Relaxed surfaces of Sn7Ti6O26 (C2/c)

Miller indices refer to the conventional cell with roughly a = 61.1 Å, b = 5.6 Å, c = 5.2 Å, beta = 92.2°. A slab's termination, or an adsorbate's site, needn't be the most stable one. Unless it was free, the lattice is the bulk crystal's, which may come from another functional.

A (100) slab (52 O, 14 Sn and 12 Ti atoms), relaxed in r2SCAN:
78
Lattice="5.1715 0 0 0 5.6048 0 0 0 45.0035" pbc="T T F"
O 0.947 2.328 7.419
O 3.533 3.277 7.419
Ti 2.392 2.196 8.446
Ti 4.977 3.409 8.446
O 4.254 2.123 9.504
O 1.668 3.482 9.504
O 1.82 0.679 9.584
O 4.406 4.926 9.584
Sn 0.114 0.885 10.72
Sn 2.7 4.72 10.72
O 3.596 0.58 11.851
O 1.01 5.025 11.851
O 1 2.209 11.999
O 3.586 3.396 11.999
Sn 2.682 1.878 13.122
Sn 0.096 3.727 13.122
O 4.437 2.088 14.179
O 1.851 3.517 14.179
O 1.753 0.661 14.454
O 4.338 4.944 14.454
Ti 0.086 0.873 15.428
Ti 2.672 4.732 15.428
O 3.608 0.602 16.489
O 1.022 5.003 16.489
O 0.363 2.198 16.725
O 2.949 3.407 16.725
Ti 3.89 1.925 17.785
Ti 1.304 3.68 17.785
O 2.223 2.148 18.76
O 4.809 3.457 18.76
O 4.7 0.712 19.037
O 2.114 4.892 19.037
Sn 1.285 0.942 20.091
Sn 3.871 4.663 20.091
O 2.963 0.573 21.213
O 0.378 5.032 21.213
O 0.399 2.226 21.388
O 2.985 3.379 21.388
Sn 3.879 1.843 22.502
Sn 1.293 3.761 22.502
O 2.187 2.226 23.615
O 4.772 3.379 23.615
O 4.794 0.573 23.791
O 2.208 5.032 23.791
Sn 1.301 0.942 24.913
Sn 3.886 4.663 24.913
O 3.057 0.712 25.966
O 0.471 4.892 25.966
O 0.363 2.148 26.243
O 2.949 3.457 26.243
Ti 3.867 1.925 27.219
Ti 1.281 3.68 27.219
O 2.222 2.198 28.279
O 4.808 3.407 28.279
O 4.149 0.602 28.515
O 1.563 5.003 28.515
Ti 2.5 0.873 29.575
Ti 5.085 4.732 29.575
O 0.833 0.661 30.549
O 3.419 4.944 30.549
O 3.32 2.088 30.825
O 0.734 3.517 30.825
Sn 5.075 1.878 31.881
Sn 2.489 3.727 31.881
O 1.585 2.209 33.005
O 4.171 3.396 33.005
O 4.161 0.58 33.152
O 1.575 5.025 33.152
Sn 2.472 0.885 34.284
Sn 5.057 4.72 34.284
O 0.765 0.679 35.42
O 3.351 4.926 35.42
O 3.503 2.123 35.499
O 0.918 3.482 35.499
Ti 0.194 2.196 36.558
Ti 2.78 3.409 36.558
O 1.638 2.328 37.584
O 4.224 3.277 37.584

A (110) slab (104 O, 28 Sn and 24 Ti atoms), relaxed in r2SCAN with the first 61 atoms held:
156
Lattice="5.1715 0 0 -1.1991 30.6699 0 0 0 26.8796" pbc="T T F"
O 1.75 27.259 11.215
O 3.608 25.228 11.35
Ti 2.669 7.478 11.489
O 1.01 11.072 11.478
Ti 0.083 26.309 11.527
O 4.336 8.468 11.621
O 2.963 20.51 11.741
O -0.472 22.698 11.692
Sn 3.871 2.827 11.853
O 1.023 6.447 11.861
O 2.114 3.897 11.986
Sn 1.287 21.669 12.015
O -0.364 17.923 12.075
O 2.949 15.893 12.207
O 0.377 1.744 12.323
Sn 2.687 28.695 12.294
Ti 1.304 16.974 12.384
O 1.858 13.362 12.549
O 3.595 11.174 12.598
O -0.728 27.667 12.619
O 1.009 29.846 12.559
Ti 3.89 24.056 12.782
O 1.751 8.588 12.931
Sn 0.099 12.333 12.871
O 0.364 25.137 12.96
O 3.609 6.557 13.063
O 2.222 23.106 13.092
Ti 0.083 7.639 13.241
Sn 3.873 19.361 13.152
O 4.7 4.027 13.404
O 0.377 20.52 13.425
O 2.963 1.848 13.464
O 2.114 18.332 13.474
Ti 2.668 14.72 13.639
Sn 1.285 2.999 13.729
O 3.595 29.951 13.7
O 1.023 15.801 13.817
O 4.336 13.771 13.948
Sn 2.685 10.026 14.008
O 1.858 27.797 14.038
O 2.949 25.247 14.163
Sn 0.102 28.867 14.17
O 4.444 8.997 14.331
O 1.01 11.184 14.282
O -0.364 23.227 14.402
Ti 3.889 5.385 14.496
O 2.963 20.623 14.545
Ti 1.304 24.216 14.534
O 0.364 6.466 14.673
Sn 3.879 0.681 14.847
O 2.223 4.435 14.808
O -0.471 18.462 14.895
O 3.609 15.912 15.019
Sn 1.287 19.533 15.025
O 0.399 1.824 15.126
O 1.751 13.891 15.259
O 0.987 30.277 15.33
O 3.595 11.287 15.402
Ti 0.083 14.881 15.39
Ti 2.669 26.661 15.358
O -0.836 27.652 15.492
O 4.116 5.909 7.307
O 1.564 7.997 7.288
O 2.88 1.117 7.735
O 0.003 3.377 7.746
Ti 0.08 7.165 7.936
O 3.771 29.528 7.943
Sn 1.564 2.375 8.426
O 2.511 24.717 8.446
O 1.547 27.307 8.435
Sn 2.414 9.36 8.522
Ti 4.254 4.623 8.687
O 4.226 8.522 8.686
O 0.931 10.609 8.652
O 2.841 20.246 8.833
O -0.241 22.664 8.779
Sn -0.027 28.445 8.792
Sn 3.918 0.113 9.138
O 2.497 3.956 9.101
O 0.475 5.942 9.212
Ti 1.211 23.679 9.221
O 4.066 15.433 9.268
O -0.12 18.001 9.277
O 0.395 1.248 9.557
Sn 1.462 19.124 9.631
Ti 2.47 26.205 9.578
O 3.473 10.789 9.734
O 1.672 13.46 9.668
O -0.975 27.07 9.817
O 1.054 29.767 9.785
Sn 3.878 21.513 10.05
Ti 0.157 14.352 10.068
O 1.673 8.514 10.208
O 0.916 25.128 10.244
O 2.987 6.085 10.34
Sn -0.007 9.793 10.271
O 2.173 22.6 10.341
Ti 4.112 16.892 10.412
O 4.925 3.947 10.483
O 2.961 1.456 10.601
O 0.358 20.444 10.613
Ti 1.419 5.101 10.7
O 2.38 17.746 10.671
O 3.609 29.82 10.843
Sn 2.607 12.193 10.931
O 4.383 13.195 11.129
O 0.444 15.792 11.117
Sn 1.303 0.345 11.199
O 1.796 9.159 15.748
Sn 3.88 22.013 15.682
O 1.03 25.614 15.704
O 3.029 6.564 15.765
Sn 0.023 10.176 15.95
O 2.138 23.085 15.888
O 4.958 4.603 16.202
Ti 4.012 17.258 16.179
O 2.951 1.909 16.256
O 0.342 20.873 16.305
O 2.347 18.413 16.395
Ti 1.514 5.478 16.46
O 0.405 16.267 16.534
O 3.608 30.393 16.455
Sn 2.582 12.573 16.613
O 4.261 13.842 16.675
Ti 2.743 8.012 16.81
Sn 1.287 0.874 16.852
O 3.495 25.766 16.852
O 1.58 27.747 16.893
O 0.895 11.567 17.148
O 4.258 8.896 17.205
O -0.384 23.253 17.181
Sn 4.022 3.244 17.252
O 2.98 21.113 17.332
Ti -0.148 26.959 17.316
O 2.441 4.357 17.607
O 1.47 6.926 17.604
O 3.068 16.416 17.668
Sn 1.338 22.263 17.703
Sn 2.514 29.283 17.671
O -0.067 18.39 17.787
O 0.224 2.114 18.053
Ti 3.833 24.505 18.1
O 3.526 11.745 18.224
O 1.645 13.835 18.198
Ti 1.696 17.75 18.203
O -1.08 28.244 18.241
O 1.139 30.528 18.262
Sn -0.168 13.002 18.363
Sn 4.19 19.997 18.427
O 2.378 23.638 18.744
O -0.059 25.7 18.676
Ti 2.673 15.198 18.947
O 2.631 18.988 19.126
O 0.331 21.251 19.133
O 4.156 14.359 19.598
O 1.554 16.456 19.586
